Relaxed structures: amorphous Ge36Ga9Te35Se20

A learned potential made each cell by melting and quenching, and DFT then relaxed it at 0 K.

A cell of the glass, with its volume free (Ga8Ge36Se20Te35), relaxed in r2SCAN+rVV10:
99
Lattice="14.4129 0 0 0 14.4129 0 0 0 14.4129" pbc="T T T"
Te 14.016 4.864 0.015
Ga 8.192 3.579 0.163
Se 3.527 6.037 0.223
Te 13.952 14.095 0.485
Te 6.749 12.191 0.558
Ge 11.408 0.329 0.828
Te 2.69 2.399 1.051
Ge 4.849 4.016 1.129
Ge 10.927 10.58 1.134
Ge 4.144 8.344 1.177
Se 7.836 5.653 1.446
Ga 1.428 6.072 1.458
Te 7.675 1.61 1.791
Ge 5.004 14.04 1.756
Se 1.477 8.475 1.963
Se 10.226 12.885 2.004
Te 2.935 12.037 2.117
Te 8.736 9.308 2.26
Ge 5.495 10.851 2.593
Te 11.782 1.876 2.942
Te 12.169 5.965 2.912
Te 12.703 10.012 3.307
Ge 9.338 2.564 3.539
Se 1.608 4.751 3.513
Ge 8.715 5.03 3.55
Ge 4.73 5.089 3.976
Te 4.892 7.994 3.968
Ge 11.636 12.546 4.121
Te 6.327 13.014 4.139
Ge 2.326 8.464 4.248
Se 0.687 14.334 4.198
Te 4.485 2.106 4.4
Ge 13.546 4.28 4.54
Ge 10.31 6.664 4.565
Ge 2.278 12.597 4.575
Ge 10.903 9.183 5
Se 9.586 11.24 5.102
Se 6.958 5.119 5.262
Ge 1.586 6.377 5.31
Se 8.77 1.617 5.642
Ga 6.678 2.708 5.698
Te 1.348 10.388 5.705
Ge 4.364 13.114 5.863
Ga 14.312 0.522 6.366
Se 12.34 1.942 6.369
Te 3.674 5.322 6.515
Te 13.809 6.159 6.55
Se 10.381 5.625 6.786
Ge 3.884 1.063 6.873
Se 4.923 11.188 7.117
Se 1.647 2.097 7.305
Se 8.231 8.964 7.45
Ge 4.369 7.779 7.58
Te 11.992 9.329 7.556
Se 13.872 12.954 7.62
Ge 9.669 11.01 7.687
Ge 10.042 7.597 8.07
Te 5.501 2.829 8.169
Te 7.656 13.515 8.482
Ge 12.155 2.039 8.732
Te 2.052 7.261 8.889
Ga 4.198 11.843 9.284
Se 3.769 14.224 9.411
Ge 12.961 14.195 9.413
Te 5.963 6.691 9.499
Ge 5.987 0.684 9.673
Ga 1.151 2.511 9.731
Te 9.823 2.551 9.69
Se 13.503 3.723 9.695
Te 1.869 10.957 10.097
Ga 9.323 0.038 10.242
Te 9.733 6.827 10.56
Ge 13.127 9.629 10.667
Te 11.27 12.74 10.659
Te 6.183 10.918 10.769
Te 0.588 0.201 10.983
Se 13.706 7.199 11.012
Ge 2.562 8.579 11.067
Ge 5.12 8.455 11.18
Te 2.706 3.866 11.302
Ge 10.929 8.952 11.705
Ge 11.989 5.489 12.111
Ge 6.097 1.129 12.16
Te 8.372 0.033 12.726
Ge 1.621 11.979 12.7
Te 6.166 3.671 12.841
Te 9.249 10.705 12.753
Ge 10.944 1.456 12.866
Ge 0.861 7.835 12.886
Ge 13.717 1.499 12.984
Ga 5.062 11.894 13.012
Te 3.952 14.297 13.024
Te 13.959 10.263 13.234
Ge 1.266 3.056 13.374
Te 6.33 7.495 13.414
Se 3.305 10.403 13.644
Se 10.469 3.633 13.857
Te 11.104 7.496 13.91
Ge 8.601 8.602 14.176

A cell of the glass, with its volume free (Ga10Ge36Se20Te35), relaxed in r2SCAN+rVV10:
101
Lattice="14.5519 0 0 0 14.5519 0 0 0 14.5519" pbc="T T T"
Ge 1.437 13.531 0.017
Se 0.43 7.357 0.119
Ga 10.794 6.98 0.392
Se 10.364 0.815 0.649
Te 3.329 5.366 0.564
Ge 7.633 9.882 0.589
Te 8.199 7.259 0.945
Ge 13.765 3.972 1.277
Te 9.731 11.286 1.308
Te 1.732 11.201 1.573
Ga 5.831 12.947 1.582
Ge 13.581 10.877 1.71
Te 14.276 1.485 1.76
Te 5.403 10.414 1.895
Ge 3.216 7.779 2.03
Se 6.392 2.656 2.144
Ge 14.086 8.368 2.129
Se 3.876 14.278 2.066
Ge 1.381 4.805 2.267
Ga 4.69 4.337 2.725
Te 9.633 3.685 2.945
Te 11.734 7.206 2.863
Ge 12.064 4.593 2.988
Te 7.56 13.898 3.339
Se 1.183 6.936 3.533
Te 5.317 6.741 3.568
Ge 2.298 13 3.703
Ge 5.326 0.983 3.796
Te 2.645 3.191 3.901
Ge 13.328 11.396 4.207
Te 10.979 0.482 4.909
Te 13.536 4.121 5.043
Te 7.837 9.926 4.958
Se 11.754 9.872 5.129
Ga 8.626 4.344 5.268
Se 0.783 10.577 5.285
Ga 6.817 12.345 5.341
Se 0.366 0.324 5.357
Te 4.26 11.8 5.441
Ge 12.988 13.54 5.388
Te 6.181 3.605 5.651
Se 9.065 6.745 5.672
Ge 9.985 11.41 5.815
Ge 2.706 5.931 5.977
Ga 11.985 2.443 6.283
Ge 5.281 6.056 6.305
Se 3.28 0.893 6.726
Se 12.68 6.777 6.682
Ge 7.192 7.907 6.809
Te 3.05 8.437 7.018
Te 7.902 13.762 7.261
Ga 10.613 5.868 7.431
Te 9.809 3.413 7.46
Ge 0.379 10.941 7.626
Ge 3.974 13.325 7.596
Ge 0.632 0.093 7.835
Te 13.008 12.702 7.914
Te 1.45 4.916 8.182
Ge 11.932 8.442 8.271
Ge 3.817 2.623 8.391
Te 10.053 10.604 8.482
Te 13.28 2.223 8.591
Ge 1.625 7.411 8.916
Ge 8.347 8.596 9.136
Ge 14.219 9.016 9.077
Te 2.248 12.03 9.12
Ge 6.008 13.678 9.081
Te 5.687 9.983 9.199
Te 6.35 1.829 9.299
Se 11.41 0.663 9.404
Te 6.265 5.738 9.493
Se 10.519 6.941 9.596
Se 2.419 1.637 10.286
Ga 4.922 7.772 10.542
Ge 8.257 11.865 10.537
Ge 5.416 3.697 11.069
Se 2.632 7.521 11.054
Ge 5.648 12.017 11.077
Te 14.319 10.082 11.438
Ge 10.459 1.474 11.514
Te 13.852 5.659 11.456
Ge 2.872 3.669 11.694
Ge 3.963 0.099 11.848
Te 8.855 9.537 11.761
Te 10.314 13.178 11.817
Se 12.953 1.984 12.515
Se 2.821 12.709 12.727
Ge 7.73 6.69 12.797
Ge 13.636 7.924 12.78
Te 7.29 3.744 12.923
Ge 6.495 10.082 12.912
Se 5.479 7.751 12.989
Ge 12.924 4.246 13.46
Se 11.614 8.762 13.617
Te 13.422 12.863 13.724
Te 3.375 1.963 13.812
Te 6.768 13.997 13.842
Se 10.667 4.775 13.975
Ga 9.374 13.372 14.281
Ga 5.943 2.013 14.405
Ge 12.617 0.598 14.538

A cell of the glass, with its volume free (Ga8Ge36Se20Te35), relaxed in r2SCAN+rVV10:
99
Lattice="14.2966 0 0 0 14.2966 0 0 0 14.2966" pbc="T T T"
Ge 11.234 7.455 0.13
Te 5.055 10.374 0.146
Ge 13.98 3.878 0.171
Se 7.984 0.408 0.275
Te 8.21 4.415 0.34
Te 1.058 6.501 0.692
Se 5.168 6.538 0.777
Te 0.724 1.272 0.966
Te 8.647 7.305 1.013
Te 4.206 13.933 0.957
Se 11.576 13.318 1.193
Ge 10.391 3.285 1.627
Ge 4.564 8.622 1.944
Te 11.795 5.543 1.993
Ge 6.655 13.086 1.983
Ge 6.79 3.012 2.423
Te 12.362 9.846 2.379
Te 4.14 3.664 2.462
Te 1.401 12.473 2.759
Te 2.146 8.5 2.882
Ge 9.604 9.43 2.979
Ga 12.987 12.315 3.043
Ge 4.002 1.155 3.066
Ge 13.891 1.846 3.512
Se 6.363 8.504 3.577
Ge 1.744 0.539 4.013
Te 8.883 11.967 3.988
Te 6.403 0.629 4.105
Te 7.956 4.698 4.101
Te 1.244 4.265 4.412
Ge 2.582 10.662 4.401
Se 4.74 11.834 4.599
Ge 5.641 5.874 4.651
Ge 9.852 0.09 4.863
Te 12.558 13.866 5.047
Se 13.378 7.504 5.167
Se 9.584 8.352 5.164
Te 11.264 4.022 5.358
Ge 5.91 9.927 5.533
Ge 13.495 5.24 5.794
Ge 8.447 10.267 6.047
Te 3.104 7.034 6.341
Te 4.947 3.557 6.367
Se 1.341 10.62 6.437
Ge 2.384 3.147 6.507
Ga 0.816 8.266 6.649
Te 1.907 0.534 6.685
Te 6.621 6.796 7.115
Ge 9.907 13.531 7.226
Ge 4.82 0.229 7.254
Se 12.259 10.486 7.32
Se 8.425 3.138 7.521
Ge 4.821 8.797 7.496
Ge 10.788 2.994 7.739
Ge 10.063 11.139 7.874
Se 7.548 13.721 8.146
Ge 13.948 5.188 8.226
Ge 4.479 5.495 8.309
Se 4.172 12.401 8.456
Te 11.615 0.681 8.55
Se 1.637 3.928 8.663
Te 9.995 7.366 8.655
Se 0.112 7.517 8.945
Ga 12.214 8.693 8.915
Ga 7.649 1.697 9.26
Ge 2.022 13.313 9.538
Te 5.023 1.918 9.614
Ga 6.295 12.086 9.593
Te 12.124 4.151 9.709
Te 6.359 9.502 9.948
Te 1.197 10.751 9.858
Ge 9.957 10.929 10.41
Se 9.864 13.199 11.039
Se 8.884 2.028 11.24
Ge 9.34 7.167 11.186
Se 11.985 9.7 11.184
Te 6.95 5.946 11.269
Te 3.068 7.722 11.567
Ge 8.425 9.478 11.717
Te 13.393 13.722 11.75
Ga 13.877 11.184 11.848
Ge 4.97 0.541 11.936
Te 0.64 3.663 11.913
Se 6.107 12.659 11.932
Te 2.522 14.006 12.1
Ge 2.982 10.495 12.19
Ge 7.177 3.432 12.307
Se 11.033 6.046 12.42
Te 3.329 3.695 12.612
Ge 0.474 7.854 12.629
Ga 8.344 13.068 12.853
Ge 6.6 8.056 13.428
Te 11.552 2.684 13.459
Ga 3.239 6.097 13.598
Se 0.858 10.21 13.694
Ge 12.851 0.487 14.032
Ge 5.767 1.659 14.092
Te 8.913 10.809 14.141
Ge 11.721 11.042 14.241

A cell of the glass, with its volume free (Ga10Ge36Se20Te35), relaxed in r2SCAN+rVV10:
101
Lattice="14.415 0 0 0 14.415 0 0 0 14.415" pbc="T T T"
Ga 8.718 0.728 0.029
Se 2.229 6.696 0.378
Te 11.278 9.027 0.856
Ge 12.67 0.587 1.079
Ga 8.661 8.691 1.091
Te 3.382 1.038 1.446
Te 12.896 5.058 1.421
Te 8.105 6.114 1.389
Ge 3.522 5.03 1.84
Se 3.349 11.381 1.805
Te 11.933 12.657 1.818
Ge 5.055 13.351 1.807
Te 8.243 14.033 2.277
Ge 0.983 11.956 2.353
Ge 12.384 7.329 2.493
Te 7.322 10.217 2.723
Se 4.685 7.093 2.807
Ge 1.509 0.029 2.98
Te 5.925 3.384 3.012
Te 13.773 1.733 3.193
Te 10.22 3.08 3.385
Te -0.001 8.609 3.547
Ga 7.986 1.782 3.638
Ge 4.33 10.472 3.942
Ge 6.735 5.931 3.951
Te 2.018 4.508 4.093
Ge 10.856 6.706 4.317
Ge 9.091 5.019 4.621
Ge 7.59 8.392 4.576
Te 5.495 12.875 4.676
Ge 3.251 6.898 4.88
Ge 12.013 0.388 4.952
Se 9.952 8.767 5.102
Se 2.063 0.794 5.212
Ge 4.221 3.264 5.278
Te 2.014 10.995 5.542
Te 9.376 12.303 5.579
Se 13.553 13.016 5.682
Se 7.341 1.536 5.929
Se 12.555 5.995 5.931
Ga 3.276 13.301 5.925
Ga 13.767 8.153 5.996
Te 5.23 5.673 6.33
Se 6.566 9.234 6.581
Ga 11.744 11.939 6.712
Ge 3.492 9.014 6.762
Ge 8.827 0.048 6.943
Se 12.536 1.977 7.082
Te 9.14 4.498 7.205
Se 12.415 9.688 7.423
Te 1.258 7.585 7.715
Ge 11.025 6.168 7.858
Ge 8.255 10.431 7.876
Ge 0.342 0.821 8.004
Ge 10.263 8.595 8.213
Ge 10.775 0.855 8.278
Te 1.765 3.331 8.377
Te 3.974 13.919 8.55
Se 7.62 13.62 8.834
Te 5.95 3.157 8.928
Se 0.643 11.542 8.967
Ge 4.015 9.969 9.123
Te 11.24 12.807 9.269
Ge 3.695 2 9.525
Te 12.472 4.895 9.645
Ge 0.285 8.987 9.917
Te 7.574 6.959 9.965
Te 6.374 10.639 10
Ge 2.793 11.995 9.954
Ge 7.258 1.19 10.089
Te 9.711 2.291 10.341
Ge 0.982 5.302 10.272
Se 14.316 0.778 10.435
Ga 13.646 12.945 10.399
Se 11.133 8.962 10.587
Ge 2.673 8.72 10.801
Te 3.679 6.251 10.877
Ga 12.077 6.787 11.384
Ge 7.876 4.818 11.748
Ga 9.19 8.054 11.726
Ge 5.955 8.451 11.801
Se 3.641 1.732 11.896
Ge 11.211 0.527 12.041
Ge 5.864 0.801 12.181
Te 0.681 3.72 12.485
Se 13.971 7.616 12.53
Ge 2.754 12.313 12.477
Te 13.402 11.518 12.613
Se 9.282 13.477 12.74
Te 10.136 5.946 12.996
Te 5.331 12.795 13.028
Te 3.061 9.762 13.174
Te 7.99 9.812 13.23
Ge 3.187 4.818 13.297
Te 6.232 6.038 13.707
Se 6.896 2.184 13.797
Se 0.015 0.64 13.918
Ge 10.882 11.675 13.933
Ga 0.107 5.806 13.981
Te 10.951 2.221 14.245
Ge 0.827 12.787 14.189

A cell of the glass, with its volume free (Ga8Ge36Se20Te35), relaxed in r2SCAN+rVV10:
99
Lattice="14.3891 0 0 0 14.3891 0 0 0 14.3891" pbc="T T T"
Te 0.104 1.516 0.119
Ge 13.846 11.549 0.335
Ge 2.381 0.223 0.667
Se 6.488 7.055 0.843
Ge 11.892 0.245 0.974
Te 12.547 6.413 1.136
Se 3.643 4.635 1.197
Ge 9.478 9.073 1.245
Ge 13.831 8.874 1.302
Ge 0.631 5.514 1.411
Ge 8.814 6.686 1.36
Te 2.957 8.976 1.474
Se 11.631 10.024 1.476
Te 5.193 12.423 1.541
Ge 5.991 4.669 1.896
Te 9.77 13.006 2.009
Ge 6.026 9.392 2.051
Ge 7.532 0.5 2.152
Ga 0.186 3.149 2.161
Te 13.639 13.202 2.502
Se 5.227 1.821 2.936
Ge 11.073 1.53 3.023
Se 8.852 2.45 3.013
Ge 3.603 14.258 3.01
Se 8.391 9.854 3.302
Se 1.402 6.557 3.503
Se 12.558 3.458 3.558
Se 8.901 5.913 3.606
Ge 3.432 5.001 3.661
Ge 11.601 11.843 3.856
Te 1.977 2.703 4.039
Te 5.236 8.239 4.512
Ga 7.873 7.821 4.573
Se 7.097 13.657 4.557
Se 12.247 6.986 4.889
Ge 6.478 1.631 5.121
Te 11.243 0.002 5.222
Te 3.312 11.532 5.206
Ge 14.273 5.772 5.406
Ge 14.244 3.18 5.765
Se 13.706 10.9 5.762
Te 0.302 14.262 5.924
Ga 8.911 13.59 6.182
Ga 13.224 8.612 6.278
Ge 5.341 10.277 6.332
Se 9.634 11.272 6.342
Ge 2.588 13.517 6.743
Te 5.04 5.508 6.923
Te 4.376 1.03 7.012
Te 1.17 7.523 7.036
Se 8.501 7.937 6.97
Ge 7.734 10.26 7.236
Ge 5.898 13.285 7.763
Te 12.128 2.307 7.997
Se 1.646 3.499 8.044
Te 8.93 4.265 8.042
Ge 13.329 11.098 8.142
Ga 7.172 6.15 8.233
Ga 13.526 0.159 8.293
Te 8.074 0.287 8.388
Te 4.362 9.021 8.404
Se 12.197 9.025 8.499
Ga 3.445 4.853 8.893
Te 12.792 5.624 8.937
Te 11.667 12.848 8.893
Ge 2.059 12.927 9.073
Se 0.975 10.807 9.439
Ge 14.298 7.807 9.558
Ge 14.173 3.363 9.743
Te 7.832 10.715 9.829
Ge 10.492 4.74 10.04
Se 0.717 0.181 10.125
Te 5.212 3.225 10.201
Te 4.493 13.15 10.232
Se 2.905 6.803 10.276
Ge 5.256 10.592 10.254
Te 7.038 7.054 10.843
Te 11.121 2.387 10.96
Ge 3.181 1.738 11.253
Ge 9.404 6.198 11.746
Ge 5.6 5.044 12.051
Te 11.004 8.135 12.239
Te 1.655 3.791 12.266
Ge 3.219 5.826 12.434
Te 4.513 9.561 12.516
Ge 12.938 6.284 12.798
Te 12.117 12.34 12.762
Te 8.327 0.046 13.032
Te 0.224 8.616 12.993
Ge 5.932 13.185 13.262
Te 4.499 1.166 13.599
Te 11.276 3.517 13.711
Se 1.711 12.65 13.685
Te 6.962 3.588 13.849
Te 8.073 10.296 13.754
Ge 9.198 5.017 13.906
Ge 9.708 12.374 13.854
Ge 2 7.086 14.259
Ga 3.464 11.103 14.371

A cell of the glass, with its volume free (Ga10Ge36Se20Te35), relaxed in r2SCAN+rVV10:
101
Lattice="14.3665 0 0 0 14.3665 0 0 0 14.3665" pbc="T T T"
Te 2.562 7.255 0.085
Ge 1.31 11.574 0.188
Te 9.41 12.368 0.199
Te 6.242 14.038 0.221
Se 14.295 4.601 0.627
Se 8.897 8.689 1.052
Te 7.023 4.625 1.203
Ge 2.338 13.645 1.198
Ge 9.113 6.266 1.259
Te 5.225 9.805 1.277
Ga 8.834 2.749 1.581
Se 12.161 7.146 1.555
Ge 10.81 0.021 1.789
Se 11.147 3.583 1.847
Ge 4.551 7.202 1.937
Ge 0.291 6.737 2.134
Ge 11.364 9.503 2.081
Te 0.253 10.124 2.09
Ge 4.565 13.85 2.201
Te 3.236 3.637 2.441
Ga 0.561 3.367 2.643
Se 13.655 1.348 2.786
Ga 7.358 9.196 2.857
Ge 10.76 5.785 3.093
Se 8.612 0.931 3.157
Ge 5.109 11.63 3.162
Ge 0.911 14.064 3.173
Se 2.844 7.527 3.745
Ge 13.969 12.067 3.8
Te 11.431 12.671 3.778
Ge 4.71 1.256 4.088
Te 7.536 11.471 4.095
Se 6.917 7.324 4.265
Te 14.223 5.185 4.392
Se 3.067 11.109 4.428
Ge 2.695 5.265 4.726
Se 7.131 3.685 4.959
Te 10.717 8.883 5.003
Te 2.282 0.647 5.265
Ga 9.046 2.201 5.335
Se 14.347 8.584 5.356
Te 11.409 3.296 5.634
Ge 2.396 8.944 5.949
Te 6.235 14.242 5.914
Ga 8.378 8.128 5.958
Ge 13.671 10.8 5.955
Ga 2.837 12.636 6.275
Ge 11.168 11.183 6.554
Te 4.534 6.369 7.036
Ge 6.353 4.402 7.063
Se 9.186 0.644 7.197
Se 9.435 6.303 7.165
Ge 11.963 7.196 7.239
Ge 11.424 1.417 7.363
Te 13.26 13.982 7.386
Te 0.916 4.197 7.471
Te 7.754 10.033 7.728
Te 1.189 11.312 7.758
Te 4.861 12.871 7.902
Ge 5.056 10.025 7.971
Te 4.721 2.532 8.077
Ge 3.241 4.739 8.681
Ga 7.896 5.332 8.717
Te 12.033 9.512 8.676
Te 1.289 7.789 9.415
Ge 0.281 2.895 9.609
Se 11.679 6.002 9.799
Te 1.873 0.831 9.873
Te 12.062 2.372 9.934
Te 8.666 3.183 10.025
Ge 8.556 8.773 10.034
Ge 12.814 14.017 10.118
Te 10.259 13.162 10.229
Ge 6.213 2.176 10.343
Te 6.796 6.758 10.615
Ge 5.319 10.21 10.57
Ga 13.823 6.393 10.736
Se 6.744 14.271 10.748
Ge 11 8.244 10.859
Se 14.175 11.688 10.935
Ge 2.917 5.791 11.032
Se 3.667 11.923 11.303
Ge 0.772 9.487 11.395
Se 0.737 4.405 11.473
Te 7.634 10.654 11.656
Ge 3.239 1.173 12.108
Se 4.394 8.541 12.132
Te 4.669 3.425 12.182
Ga 4.973 13.819 12.323
Ge 7.849 4.604 12.407
Ga 10.376 13.933 12.661
Te 13.572 7.999 12.841
Ge 2.685 10.132 12.796
Te 10.15 5.892 13.146
Ge 13.572 12.141 13.239
Te 9.17 1.907 13.413
Se 12.658 14.343 13.449
Ge 11.487 3.505 13.653
Te 11.437 10.564 13.667
Te 1.567 1.3 14.074
Ge 2.358 4.509 14.311
